Relaxed point defects in Cu2MgSiS4 (I-42m)

Each is one defect in a periodic cell, named by the atoms that it adds and removes. Nearby atoms may have rearranged, and its site needn't be the most stable one. Unless it was free, the lattice is the bulk crystal's, which may come from another functional.

One S vacancy (Cu12Mg6S23Si6, charge +2), relaxed in r2SCAN+rVV10:
47
Lattice="2.689 -8.067 -5.0871 2.689 8.067 -5.0871 8.067 -2.689 5.0871" pbc="T T T"
Cu 5.385 -2.702 -7.599
S 6.57 -4.177 -6.364
S 9.469 -1.283 -6.351
S 4.171 -1.212 -6.357
S 4.139 4.137 -6.355
Si 5.351 -5.416 -5.132
Mg 8.035 -2.775 -5.053
Si 10.732 -0.057 -5.134
Si 5.338 5.381 -5.099
Si 4.84 -0.532 -4.492
S 4.156 -4.133 -3.883
S 11.972 -1.262 -3.853
S 6.567 -6.528 -3.772
S 9.584 -4.144 -3.772
S 6.709 -1.12 -3.784
S 9.526 1.136 -3.833
S 4.275 1.347 -3.799
S 6.497 4.144 -3.802
S 4.096 6.593 -3.836
Cu 5.694 -8.326 -2.891
Cu 2.409 -5.021 -2.923
Cu 5.338 -2.558 -2.687
Cu 2.85 -0.071 -2.742
Cu 8.01 5.364 -2.578
Cu 8.08 -5.333 -2.549
Cu 10.771 -2.669 -2.505
Cu 8.102 0.07 -2.439
Cu 5.44 2.716 -2.404
S 9.203 -6.946 -1.383
S 6.865 -3.82 -1.359
S 1.533 1.409 -1.372
S 9.337 -1.43 -1.274
S 9.258 3.855 -1.35
S 3.908 -1.476 -1.242
S 6.848 1.46 -1.202
Mg 10.667 -5.465 -0.164
Si 8.103 -2.65 -0.061
Si 8.076 2.696 0.03
Mg 5.365 0.01 0.094
Mg 10.717 0.04 0.054
Mg 5.894 -4.842 0.578
S 9.278 -3.945 1.21
S 6.863 -1.53 1.274
S 9.264 1.499 1.336
Cu 8.081 -5.435 2.49
Cu 8.085 -0.062 2.53
Mg 8.056 -2.694 4.97

One S vacancy (Cu12Mg6S23Si6, charge -2), relaxed in r2SCAN+rVV10:
47
Lattice="2.689 -8.067 -5.0871 2.689 8.067 -5.0871 8.067 -2.689 5.0871" pbc="T T T"
Mg 5.482 0.119 -9.858
Cu 5.356 -2.611 -7.582
S 9.435 -1.083 -6.456
S 6.636 -4.11 -6.389
S 4.265 4.013 -6.423
S 4.33 -1.028 -6.306
Mg 7.527 2.154 -5.603
Mg 2.768 -2.55 -5.206
Si 5.415 -5.325 -5.131
Mg 8.071 -2.596 -5.063
Si 5.403 5.267 -5.084
Si 5.638 0.264 -4.954
Mg 2.734 2.658 -5.039
S 6.667 -6.56 -3.915
S 4.158 -4.107 -3.921
S 9.391 1.282 -3.925
S 6.678 4.009 -3.925
S 9.577 -4.106 -3.803
S 11.886 -1.094 -3.77
S 4.267 6.522 -3.764
S 6.586 -1.289 -3.67
S 4.075 1.181 -3.664
Cu 4.904 -7.574 -2.709
Cu 3.152 -5.857 -2.694
Cu 8.074 -5.332 -2.571
Cu 5.391 2.681 -2.553
Cu 5.37 -2.794 -2.495
Cu 10.805 -2.678 -2.472
Cu 2.596 -0.065 -2.481
Cu 8.122 -0.045 -2.531
Cu 10.721 2.579 -2.506
Cu 7.981 5.347 -2.51
S 9.285 -6.815 -1.286
S 3.882 -1.532 -1.271
S 1.447 1.5 -1.254
S 6.936 1.517 -1.275
S 6.788 -4.021 -1.211
S 9.273 -1.517 -1.2
S 9.376 3.987 -1.193
Mg 5.412 -0.014 -0.09
Si 7.988 -7.999 -0.028
Si 8.003 -2.771 0.009
Si 8.122 2.747 0.015
S 9.243 -3.97 1.288
S 6.814 -1.503 1.28
S 9.303 1.502 1.307
Cu 8.041 -0.004 2.528

One S vacancy (Cu12Mg6S23Si6, charge -1, atomic moments summing to 0.6 μB), loosely relaxed in r2SCAN+rVV10:
47
Lattice="2.689 -8.067 -5.0871 2.689 8.067 -5.0871 8.067 -2.689 5.0871" pbc="T T T"
Mg 5.4 0.029 -10.05
Cu 5.372 -2.667 -7.639
Cu 7.643 0.431 -7.442
Cu 5.805 2.227 -7.418
S 6.602 -4.159 -6.371
S 4.241 -1.14 -6.376
S 9.447 -1.074 -6.416
S 4.294 4.052 -6.411
Mg 7.798 2.417 -5.492
Si 5.565 0.201 -5.202
Si 5.388 -5.365 -5.093
Mg 2.759 -2.619 -5.101
Mg 8.064 -2.639 -5.089
Mg 2.709 2.679 -5.098
Si 5.414 5.337 -5.079
S 9.449 1.272 -3.879
S 6.657 4.074 -3.885
S 6.573 -6.602 -3.812
S 4.141 -4.203 -3.809
S 9.543 -4.152 -3.826
S 6.572 -1.223 -3.815
S 11.955 -1.147 -3.753
S 4.142 1.207 -3.817
S 4.237 6.589 -3.762
Cu 8.063 -5.379 -2.56
Cu 5.377 -2.713 -2.571
Cu 2.686 -0.005 -2.559
Cu 8.068 -0.036 -2.573
Cu 5.369 2.678 -2.58
Cu 10.766 -2.705 -2.531
Cu 10.765 2.597 -2.511
Cu 7.98 5.392 -2.515
S 9.298 -6.823 -1.261
S 6.819 -3.942 -1.269
S 3.903 -1.486 -1.282
S 9.261 -1.5 -1.259
S 1.472 1.469 -1.269
S 6.874 1.485 -1.291
S 9.314 3.934 -1.256
Si 8.039 -8.017 0.01
Si 8.03 -2.726 0.003
Mg 5.383 0.006 -0.014
Si 8.08 2.702 -0.009
S 9.256 -3.928 1.29
S 6.833 -1.488 1.289
S 9.286 1.478 1.272
Cu 8.06 -0.003 2.553

One S vacancy (Cu12Mg6S23Si6, charge -3, atomic moments summing to 0.4 μB), loosely relaxed in r2SCAN+rVV10:
47
Lattice="2.689 -8.067 -5.0871 2.689 8.067 -5.0871 8.067 -2.689 5.0871" pbc="T T T"
Mg 5.532 0.176 -9.769
Cu 5.378 -2.589 -7.601
S 9.408 -1.091 -6.494
S 4.266 3.987 -6.457
S 6.629 -4.118 -6.399
S 4.284 -1.069 -6.304
Mg 7.57 2.186 -5.631
Si 5.397 -5.34 -5.139
Mg 8.07 -2.603 -5.092
Si 10.604 0.061 -5.102
Si 5.4 5.198 -5.06
Si 5.635 0.262 -5.005
Mg 2.753 2.681 -5.036
S 6.653 -6.561 -3.918
S 4.161 -4.119 -3.918
S 9.358 1.336 -3.914
S 6.741 3.97 -3.917
S 9.57 -4.101 -3.808
S 11.864 -1.065 -3.788
S 4.294 6.518 -3.782
S 6.599 -1.29 -3.691
S 4.077 1.178 -3.673
Cu 4.866 -7.55 -2.698
Cu 3.169 -5.88 -2.677
Cu 8.068 -5.328 -2.58
Cu 5.397 2.684 -2.564
Cu 5.384 -2.792 -2.503
Cu 10.817 -2.656 -2.493
Cu 2.626 -0.087 -2.466
Cu 8.118 -0.031 -2.535
Cu 10.704 2.588 -2.482
Cu 7.997 5.328 -2.499
S 9.243 -6.825 -1.277
S 1.442 1.488 -1.278
S 6.928 1.518 -1.255
S 6.811 -4.002 -1.208
S 3.888 -1.571 -1.249
S 9.294 -1.486 -1.2
S 9.394 4.006 -1.157
Mg 10.804 -5.281 -0.109
Mg 5.393 -0.023 -0.083
Si 8.028 -2.755 0.006
Si 8.128 2.755 0.022
S 9.247 -3.968 1.299
S 6.818 -1.5 1.28
S 9.3 1.504 1.313
Cu 8.025 0.007 2.54

One Si vacancy (Cu12Mg6S24Si5, charge -4), relaxed in r2SCAN+rVV10:
47
Lattice="2.689 -8.067 -5.0871 2.689 8.067 -5.0871 8.067 -2.689 5.0871" pbc="T T T"
Mg 5.393 0.026 -9.754
Cu 5.248 -2.699 -7.624
S 6.617 1.191 -6.478
S 6.559 -4.126 -6.357
S 4.163 -1.176 -6.442
S 9.561 -1.19 -6.384
S 4.14 4.117 -6.329
Mg 2.797 -2.549 -5.198
Mg 7.949 2.569 -5.207
Si 5.367 -5.348 -5.102
Si 5.391 5.32 -5.075
Mg 7.935 -2.541 -5.022
Mg 2.793 2.561 -4.927
S 6.691 -6.63 -3.984
S 9.475 -4.144 -3.911
S 4.173 -4.123 -3.841
S 9.521 1.257 -3.807
S 6.639 4.134 -3.796
S 6.587 -1.185 -3.746
S 11.855 -1.122 -3.723
S 4.148 1.178 -3.692
S 4.254 6.492 -3.72
Cu 5.44 -7.948 -2.599
Cu 8.063 -5.39 -2.599
Cu 5.503 -2.712 -2.566
Cu 8.106 -0.122 -2.551
Cu 2.766 -5.381 -2.546
Cu 10.707 -2.799 -2.545
Cu 2.625 0.112 -2.493
Cu 5.291 2.689 -2.547
Cu 10.746 2.694 -2.493
S 3.832 -1.573 -1.351
S 6.974 1.568 -1.396
S 9.288 -6.82 -1.269
S 6.868 -3.973 -1.228
S 9.32 -1.501 -1.209
S 9.379 4.001 -1.152
S 1.347 1.446 -1.139
Mg 5.407 0.004 -0.391
Si 8.04 -8.021 0
Si 8.077 -2.711 0.006
Si 8.082 2.719 -0.009
S 6.793 -1.435 1.179
S 9.249 1.428 1.227
S 9.264 -3.906 1.316
Cu 8.036 -0.029 2.542
Cu 5.427 -2.687 2.559

One Si vacancy (Cu12Mg6S24Si5, charge -3, atomic moments summing to 0.8 μB), relaxed in r2SCAN+rVV10:
47
Lattice="2.689 -8.067 -5.0871 2.689 8.067 -5.0871 8.067 -2.689 5.0871" pbc="T T T"
Mg 5.4 0.027 -9.804
Cu 5.243 -2.676 -7.61
S 6.559 -4.126 -6.377
S 4.16 -1.183 -6.396
S 9.556 -1.187 -6.391
S 6.602 1.182 -6.443
S 4.147 4.113 -6.334
Mg 2.766 -2.578 -5.199
Mg 7.961 2.578 -5.213
Si 5.369 -5.357 -5.107
Mg 7.935 -2.529 -5.054
Si 5.381 5.317 -5.062
Mg 2.803 2.55 -4.958
S 6.68 -6.62 -3.968
S 9.484 -4.129 -3.903
S 4.175 -4.128 -3.849
S 9.521 1.252 -3.81
S 6.632 4.124 -3.795
S 6.564 -1.175 -3.743
S 11.875 -1.129 -3.727
S 4.174 1.163 -3.692
S 4.245 6.507 -3.718
Cu 5.423 -7.935 -2.579
Cu 8.071 -5.386 -2.602
Cu 5.485 -2.693 -2.563
Cu 8.075 -0.117 -2.553
Cu 2.782 -5.384 -2.537
Cu 10.736 -2.799 -2.528
Cu 2.654 0.105 -2.499
Cu 5.288 2.668 -2.533
Cu 10.754 2.69 -2.497
S 6.967 1.562 -1.368
S 9.278 -6.83 -1.28
S 6.865 -3.955 -1.257
S 3.83 -1.569 -1.329
S 9.313 -1.501 -1.238
S 1.366 1.449 -1.175
S 9.379 3.994 -1.169
Mg 5.401 0.001 -0.329
Si 8.043 -8.03 0.001
Si 8.068 -2.708 0.003
Si 8.094 2.73 -0.002
S 6.797 -1.442 1.188
S 9.265 1.431 1.229
S 9.264 -3.902 1.304
Cu 8.035 -0.02 2.534
Cu 5.418 -2.694 2.559

One interstitial S atom (Cu12Mg6S25Si6, charge -2), relaxed in r2SCAN+rVV10:
49
Lattice="2.689 -8.067 -5.0871 2.689 8.067 -5.0871 8.067 -2.689 5.0871" pbc="T T T"
Cu 5.334 2.702 -7.543
Cu 5.869 -2.287 -7.372
S 9.553 -1.202 -6.319
S 4.229 -1.11 -6.343
S 4.048 4.142 -6.321
S 6.649 -4.084 -6.219
S 6.652 1.33 -6.243
Si 5.419 -5.419 -5.088
Mg 2.795 -2.699 -5.131
Si 5.352 0.118 -5.046
Mg 8.15 -2.668 -4.933
Mg 8.085 2.876 -4.866
S 6.699 -6.703 -3.975
S 3.965 1.271 -3.906
S 4.315 6.881 -3.893
S 4.148 -4.264 -3.812
S 9.606 -4.261 -3.824
S 6.51 -1.193 -3.803
S 11.988 -1.228 -3.782
S 9.539 1.168 -3.799
S 6.332 4.208 -3.804
Cu 8.137 -5.536 -2.671
Cu 5.372 -2.777 -2.589
Cu 10.748 -2.746 -2.572
Cu 2.595 -0.03 -2.624
Cu 5.047 2.733 -2.642
Cu 10.731 2.688 -2.556
Cu 7.997 -0.028 -2.532
Cu 5.48 -7.897 -2.428
Cu 7.855 5.133 -2.334
S 6.784 1.707 -1.701
S 6.839 -4.15 -1.49
S 9.189 -1.615 -1.362
S 3.839 -1.521 -1.437
S 1.482 1.495 -1.316
S 9.329 -6.856 -1.23
S 9.249 3.785 -1.228
Mg 5.552 -0.065 -0.329
Si 7.945 -2.913 -0.134
Si 2.602 -2.617 -0.063
Si 8.113 -8.052 0.026
Mg 10.308 0.067 0.12
Si 8.08 2.383 0.09
S 7.635 0.374 0.735
S 6.406 -2.154 1.015
S 9.262 -3.995 1.179
S 9.835 1.99 1.504
Cu 8.563 0.507 2.739
Mg 7.994 -2.698 4.999

One interstitial S atom (Cu12Mg6S25Si6, charge -1, atomic moments summing to 0.8 μB), loosely relaxed in r2SCAN+rVV10:
49
Lattice="2.689 -8.067 -5.0871 2.689 8.067 -5.0871 8.067 -2.689 5.0871" pbc="T T T"
Cu 5.349 2.686 -7.593
Cu 5.845 -2.358 -7.319
S 4.074 4.137 -6.372
S 9.548 -1.234 -6.334
S 4.192 -1.14 -6.328
S 6.611 1.271 -6.299
S 6.705 -4.117 -6.191
Si 5.436 -5.411 -5.053
Mg 2.746 -2.675 -5.06
Si 5.329 0.099 -5.048
Mg 8.056 2.776 -4.975
Mg 8.159 -2.652 -4.884
S 6.664 -6.715 -3.903
S 3.966 1.277 -3.908
S 6.393 4.18 -3.852
S 4.246 6.781 -3.897
S 9.602 -4.275 -3.802
S 4.162 -4.237 -3.806
S 6.499 -1.182 -3.795
S 11.985 -1.247 -3.8
S 9.534 1.166 -3.83
Cu 5.101 2.742 -2.68
Cu 8.109 -5.52 -2.635
Cu 5.358 -2.742 -2.565
Cu 10.748 -2.744 -2.573
Cu 2.596 -0.012 -2.618
Cu 8.008 -0.01 -2.562
Cu 10.721 2.668 -2.579
Cu 5.415 -8.004 -2.458
Cu 7.878 5.143 -2.394
S 6.741 1.653 -1.648
S 6.827 -4.098 -1.457
S 9.192 -1.597 -1.376
S 3.836 -1.485 -1.408
S 1.507 1.514 -1.296
S 9.24 3.781 -1.261
S 9.32 -6.849 -1.222
Mg 5.518 -0.035 -0.234
Si 7.943 -2.856 -0.12
Si 2.619 -2.648 -0.084
Si 8.102 -8.08 0.012
Mg 10.411 0.082 0.032
Si 8.051 2.446 0.032
S 7.776 0.432 0.75
S 6.465 -1.997 1.066
S 9.224 -3.951 1.212
S 9.837 1.962 1.504
Cu 8.567 0.555 2.785
Mg 7.996 -2.696 4.975

One interstitial Mg atom (Cu12Mg7S24Si6, charge +1, atomic moments summing to 0.4 μB), loosely relaxed in r2SCAN+rVV10:
49
Lattice="2.689 -8.067 -5.0871 2.689 8.067 -5.0871 8.067 -2.689 5.0871" pbc="T T T"
Cu 5.416 -2.662 -7.635
Cu 5.365 2.68 -7.558
S 6.607 -4.135 -6.359
S 4.233 -1.182 -6.364
S 6.667 1.234 -6.351
S 9.564 -1.197 -6.311
S 4.11 4.092 -6.279
Si 5.401 -5.363 -5.097
Mg 8.062 -2.67 -5.056
Si 5.441 0.028 -5.084
Si 5.338 5.347 -5.061
Mg 2.78 -7.989 -5.032
Mg 2.823 -2.629 -5.026
Si 10.743 -0.033 -4.977
Mg 8.039 2.714 -4.973
S 6.731 -6.708 -3.982
S 9.659 -4.129 -3.875
S 4.147 -4.24 -3.808
S 6.607 -1.19 -3.759
S 4.248 1.237 -3.779
S 4.214 6.634 -3.776
S 11.982 -1.231 -3.739
S 9.552 1.21 -3.735
S 6.607 4.246 -3.745
Cu 5.367 -2.718 -2.648
Cu 2.738 -0.008 -2.646
Cu 5.491 -8.009 -2.527
Cu 10.756 -2.7 -2.463
Cu 8.07 -0.015 -2.457
Cu 5.421 2.728 -2.504
Cu 7.514 -5.738 -2.073
S 3.763 -1.637 -1.428
S 9.452 4.097 -1.441
S 6.747 -3.872 -1.263
S 1.573 1.441 -1.33
S 6.99 1.62 -1.286
S 9.26 -1.526 -1.237
S 9.3 -6.829 -1.149
Mg 5.304 -0.11 -0.548
Si 8.302 2.935 -0.145
Si 8.032 -2.725 0.074
Mg 10.705 -0.068 0.076
S 6.742 -1.196 1.13
S 9.277 1.591 1.245
S 9.336 -3.956 1.257
Mg 6.614 1.455 1.366
Cu 8.166 -5.415 2.541
Cu 5.424 -2.498 2.465
Cu 7.986 -0.201 2.778

S in place of one Mg atom (Cu12Mg5S25Si6, charge -2), loosely relaxed in r2SCAN+rVV10:
48
Lattice="2.689 -8.067 -5.0871 2.689 8.067 -5.0871 8.067 -2.689 5.0871" pbc="T T T"
Cu 5.45 -2.702 -7.773
S 4.32 4.06 -6.482
S 6.701 -4.115 -6.443
S 4.189 -1.272 -6.418
S 9.505 -1.207 -6.407
S 6.666 1.114 -6.394
Si 5.465 -5.349 -5.2
Mg 8.124 -2.698 -5.083
Si 5.396 -0.03 -5.144
Si 5.368 5.347 -5.106
Si 10.545 0.056 -5.021
S 4.113 6.584 -4.027
S 4.343 -4.047 -3.896
S 4.174 1.187 -3.889
S 6.575 -6.577 -3.808
S 9.47 -4.293 -3.81
S 6.636 -1.2 -3.84
S 9.373 1.367 -3.807
S 6.609 4.153 -3.808
S 11.358 -1.083 -3.441
Cu 3.114 -5.594 -2.859
Cu 5.349 -8.205 -2.712
Cu 2.777 -0.042 -2.561
Cu 5.409 2.627 -2.596
Cu 8.049 -5.483 -2.455
Cu 5.491 -2.652 -2.515
Cu 8.055 0.016 -2.504
Cu 10.536 -2.923 -2.384
Cu 10.737 2.609 -2.403
Cu 8.067 5.262 -2.426
S 3.969 -1.513 -1.275
S 1.637 1.486 -1.345
S 9.252 -6.919 -1.17
S 6.888 -3.908 -1.247
S 9.2 -1.496 -1.173
S 6.775 1.392 -1.23
S 9.287 3.844 -1.172
Mg 5.279 -5.321 -0.095
Mg 10.798 0.048 -0.087
Mg 10.747 -5.384 0.015
Si 8.072 2.631 -0.028
Si 8.031 -2.713 0.122
Mg 5.344 -0.061 0.105
S 10.389 -9.623 0.563
S 9.269 -3.944 1.349
S 9.259 1.405 1.28
S 6.824 -1.523 1.404
Cu 8.1 -0.029 2.623

S in place of one Mg atom (Cu12Mg5S25Si6, charge -4), relaxed in r2SCAN+rVV10:
48
Lattice="2.689 -8.067 -5.0871 2.689 8.067 -5.0871 8.067 -2.689 5.0871" pbc="T T T"
Cu 5.447 -2.685 -7.83
Cu 8.086 -0.025 -7.594
S 4.204 -1.277 -6.459
S 6.68 -4.069 -6.392
S 9.522 -1.197 -6.305
S 6.7 1.234 -6.262
S 4.292 4.325 -6.324
Si 5.439 -5.338 -5.182
S 12.435 -1.987 -5.213
Si 5.377 -0.029 -5.17
Mg 8.162 -2.685 -5.045
Si 11.055 -0.374 -4.839
Mg 7.997 2.69 -4.7
S 4.112 1.238 -4.003
S 4.167 -4.155 -3.876
S 9.57 1.104 -3.893
S 4.112 6.807 -3.912
S 9.63 -4.277 -3.849
S 6.532 -1.26 -3.838
S 6.588 -6.484 -3.749
S 6.519 4.317 -3.72
Cu 11.456 -2.97 -3.389
S 11.566 -0.794 -2.706
Cu 2.782 -0.004 -2.603
Cu 8.038 -0.005 -2.593
Cu 5.343 2.649 -2.645
Cu 5.367 -2.756 -2.51
Cu 8.124 -5.377 -2.416
Cu 2.878 -5.328 -2.438
S 8.944 3.416 -1.78
S 1.677 1.549 -1.388
S 9.053 -1.675 -1.346
S 3.96 -1.433 -1.252
S 6.616 1.265 -1.275
S 9.318 -6.909 -1.185
S 6.717 -4.024 -1.147
Mg 10.713 -0.061 -0.502
Si 7.996 2.521 -0.176
Mg 10.732 -5.347 -0.038
Si 7.94 -2.72 0.043
Si 2.659 -2.531 0.102
Mg 5.268 -0.055 0.204
S 9.354 1.385 1.062
S 9.262 -3.89 1.288
S 6.87 -1.445 1.359
Cu 8.162 -5.513 2.465
Cu 8.189 0.112 2.581
Cu 5.905 -2.474 3.076

S in place of one Mg atom (Cu12Mg5S25Si6, charge -1, atomic moments summing to 0.8 μB), loosely relaxed in r2SCAN+rVV10:
48
Lattice="2.689 -8.067 -5.0871 2.689 8.067 -5.0871 8.067 -2.689 5.0871" pbc="T T T"
Cu 5.462 -2.708 -7.757
Cu 8.025 -0.109 -7.768
S 6.678 -4.122 -6.409
S 4.209 -1.272 -6.409
S 9.505 -1.197 -6.391
S 6.611 1.156 -6.431
S 4.27 4.075 -6.435
Si 5.467 -5.392 -5.192
Mg 8.105 -2.691 -5.079
Si 5.398 -0.021 -5.134
Si 10.558 0.094 -5.067
Mg 2.713 2.726 -5.076
Si 5.41 5.34 -5.081
S 4.148 6.56 -3.994
S 4.252 -4.142 -3.891
S 4.187 1.181 -3.858
S 6.59 -6.592 -3.8
S 9.5 -4.233 -3.8
S 6.617 -1.21 -3.829
S 9.409 1.339 -3.783
S 6.627 4.127 -3.795
S 11.476 -1.104 -3.501
Cu 2.751 -5.486 -2.828
Cu 5.442 -2.716 -2.568
Cu 2.781 -0.083 -2.574
Cu 5.401 2.639 -2.567
Cu 8.079 -5.458 -2.487
Cu 8.045 0.001 -2.505
Cu 10.583 -2.875 -2.36
Cu 10.735 2.66 -2.401
Cu 8.078 5.282 -2.434
S 1.654 1.461 -1.369
S 6.889 -3.916 -1.27
S 3.977 -1.54 -1.284
S 9.278 -6.928 -1.206
S 9.223 -1.476 -1.175
S 6.808 1.425 -1.23
S 9.306 3.893 -1.155
Mg 5.308 -5.347 -0.087
Mg 10.752 -5.372 -0.006
Si 8.085 2.664 -0.015
Si 8.034 -2.716 0.094
Mg 5.361 -0.054 0.067
S 10.453 -9.726 0.509
S 9.268 -3.95 1.325
S 9.253 1.439 1.304
S 6.827 -1.523 1.372
Cu 8.12 -0.063 2.586

S in place of one Mg atom (Cu12Mg5S25Si6, charge -3, atomic moments summing to 0.8 μB), relaxed in r2SCAN+rVV10:
48
Lattice="2.689 -8.067 -5.0871 2.689 8.067 -5.0871 8.067 -2.689 5.0871" pbc="T T T"
Cu 5.418 -2.698 -7.822
S 6.671 -4.092 -6.414
S 4.214 -1.267 -6.438
S 9.385 -1.121 -6.357
S 6.675 1.242 -6.274
S 4.365 4.29 -6.284
S 12.107 -2.102 -5.335
Si 5.437 -5.336 -5.174
Si 5.387 -0.021 -5.14
Mg 8.147 -2.713 -5.047
Si 10.951 -0.309 -4.928
Mg 8.015 2.708 -4.823
S 4.129 1.244 -3.959
S 4.223 -4.096 -3.874
S 9.545 1.134 -3.893
S 4.057 6.793 -3.935
S 6.602 -6.477 -3.758
S 9.648 -4.284 -3.847
S 6.559 -1.245 -3.828
S 6.591 4.331 -3.689
Cu 11.493 -2.941 -3.277
S 11.675 -0.742 -2.866
Cu 5.317 -8.024 -2.61
Cu 8.06 -0.015 -2.577
Cu 5.386 2.662 -2.628
Cu 2.956 -5.282 -2.465
Cu 5.4 -2.705 -2.473
Cu 2.757 0.058 -2.546
Cu 8.141 -5.373 -2.448
Cu 8.165 5.409 -2.131
S 9.101 3.398 -1.66
S 9.118 -1.651 -1.329
S 6.664 1.28 -1.273
S 1.586 1.508 -1.266
S 9.306 -6.922 -1.2
S 6.782 -3.99 -1.173
S 3.977 -1.399 -1.225
Mg 10.785 -0.078 -0.486
Si 8.035 2.484 -0.135
Mg 10.735 -5.362 -0.041
Si 7.994 -2.714 0.061
Si 2.688 -2.491 0.123
Mg 5.328 -0.04 0.225
S 9.362 1.326 1.103
S 9.306 -3.893 1.306
S 6.864 -1.509 1.407
Cu 8.242 -5.567 2.45
Cu 8.173 0.05 2.591

Cu in place of one S atom (Cu13Mg6S23Si6, charge -1), relaxed in r2SCAN+rVV10:
48
Lattice="2.689 -8.067 -5.0871 2.689 8.067 -5.0871 8.067 -2.689 5.0871" pbc="T T T"
Mg 5.507 0.154 -9.786
Cu 5.368 -2.629 -7.574
Cu 5.936 0.62 -6.86
S 9.426 -1.107 -6.482
S 6.668 -4.09 -6.389
S 4.231 4.01 -6.425
S 4.356 -1.03 -6.293
Mg 7.609 2.237 -5.585
Si 5.424 -5.305 -5.161
Si 5.424 5.233 -5.1
Mg 8.081 -2.591 -5.046
Mg 2.741 2.648 -4.996
Si 5.618 0.234 -4.694
S 4.212 -4.018 -3.961
S 6.704 -6.498 -3.936
S 9.378 1.307 -3.937
S 6.699 3.993 -3.928
S 9.617 -4.071 -3.796
S 11.835 -1.062 -3.818
S 4.277 6.47 -3.805
S 6.631 -1.292 -3.566
S 4.065 1.179 -3.544
Cu 5.316 -7.835 -2.803
Cu 2.885 -5.379 -2.803
Cu 8.116 -5.281 -2.588
Cu 8.175 -0.004 -2.478
Cu 10.707 2.599 -2.505
Cu 5.44 2.697 -2.518
Cu 8.01 5.326 -2.505
Cu 5.382 -2.8 -2.428
Cu 10.823 -2.655 -2.434
Cu 2.552 -0.091 -2.417
S 9.261 -6.823 -1.33
S 3.886 -1.539 -1.258
S 6.817 -4.028 -1.207
S 9.294 -1.513 -1.167
S 1.433 1.512 -1.228
S 6.957 1.526 -1.242
S 9.403 4.004 -1.175
Mg 10.78 -5.249 -0.178
Si 7.952 -7.972 -0.067
Mg 5.429 -0.021 -0.079
Si 8.017 -2.77 0.034
Si 8.153 2.763 0.029
S 9.262 -3.981 1.292
S 6.821 -1.512 1.291
S 9.311 1.503 1.328
Cu 8.045 -0.009 2.52

Cu in place of one S atom (Cu13Mg6S23Si6, charge -3), relaxed in r2SCAN+rVV10:
48
Lattice="2.689 -8.067 -5.0871 2.689 8.067 -5.0871 8.067 -2.689 5.0871" pbc="T T T"
Mg 5.481 0.303 -9.514
Cu 5.331 -2.637 -7.672
Cu 6.347 0.959 -6.914
S 9.465 -1.482 -6.583
S 6.568 -4.172 -6.469
S 4.106 -1.216 -6.36
S 4.274 3.98 -6.43
Mg 7.957 2.308 -5.36
Si 10.199 0.246 -5.329
Si 5.36 -5.37 -5.187
Mg 8.009 -2.702 -5.127
Si 5.475 0.078 -5.077
Mg 2.725 2.635 -5.091
Si 5.387 5.222 -5.075
S 6.695 -6.538 -4.013
S 11.591 -0.953 -4.006
S 4.201 -4.08 -3.944
S 6.686 3.935 -3.943
S 9.578 -4.101 -3.836
S 4.26 6.459 -3.819
S 6.577 -1.3 -3.737
S 4.071 1.124 -3.722
S 9.399 1.39 -3.607
Cu 2.63 -5.392 -3.02
Cu 8.081 -5.293 -2.641
Cu 10.847 -2.577 -2.594
Cu 5.37 2.631 -2.59
Cu 5.387 -2.764 -2.488
Cu 2.6 -0.067 -2.461
Cu 8.032 -0.05 -2.504
Cu 8.102 5.088 -2.55
Cu 10.771 2.641 -2.31
Cu 6.001 -7.433 -2.045
S 9.174 -6.821 -1.355
S 3.875 -1.569 -1.271
S 6.844 -3.972 -1.24
S 9.262 -1.519 -1.231
S 1.375 1.436 -1.23
S 6.87 1.505 -1.243
S 9.443 3.994 -1.049
Mg 10.667 -5.402 -0.1
Mg 5.408 -0.084 -0.075
Si 8.042 -2.754 0.022
Si 8.116 2.724 0.019
S 9.238 -3.978 1.312
S 6.806 -1.56 1.297
S 9.258 1.417 1.282
Cu 7.981 -0.024 2.563

Cu in place of one S atom (Cu13Mg6S23Si6, charge -2, atomic moments summing to 0.5 μB), loosely relaxed in r2SCAN+rVV10:
48
Lattice="2.689 -8.067 -5.0871 2.689 8.067 -5.0871 8.067 -2.689 5.0871" pbc="T T T"
Mg 5.502 0.222 -9.687
Cu 5.405 -2.581 -7.595
Cu 5.898 0.597 -6.929
S 9.45 -1.188 -6.533
S 6.67 -4.082 -6.394
S 4.268 4.018 -6.412
S 4.266 -1.142 -6.249
Mg 7.633 2.166 -5.645
Si 5.428 -5.312 -5.169
Si 10.561 0.084 -5.183
Si 5.438 5.241 -5.077
Mg 8.074 -2.575 -5.048
Mg 2.765 2.647 -5.014
Si 5.517 0.237 -4.78
S 6.713 -6.507 -3.966
S 6.726 3.96 -3.954
S 4.234 -4.044 -3.934
S 9.358 1.345 -3.934
S 9.617 -4.068 -3.796
S 11.777 -1.011 -3.837
S 4.308 6.514 -3.811
S 6.607 -1.24 -3.606
S 4.031 1.183 -3.515
Cu 2.923 -5.388 -2.751
Cu 5.342 -7.754 -2.689
Cu 8.099 -5.271 -2.606
Cu 10.88 -2.634 -2.451
Cu 8.186 0.012 -2.49
Cu 10.696 2.583 -2.474
Cu 5.446 2.707 -2.531
Cu 8.061 5.25 -2.524
Cu 5.407 -2.779 -2.439
Cu 2.539 -0.101 -2.388
S 9.217 -6.829 -1.343
S 3.899 -1.543 -1.256
S 6.827 -4.013 -1.21
S 9.315 -1.501 -1.183
S 1.413 1.51 -1.214
S 6.963 1.537 -1.241
S 9.44 4.003 -1.133
Mg 10.731 -5.339 -0.112
Mg 5.442 -0.021 -0.083
Si 8.032 -2.757 0.014
Si 8.163 2.767 0.038
S 9.249 -3.975 1.304
S 6.835 -1.511 1.289
S 9.33 1.502 1.323
Cu 8.045 0.005 2.531
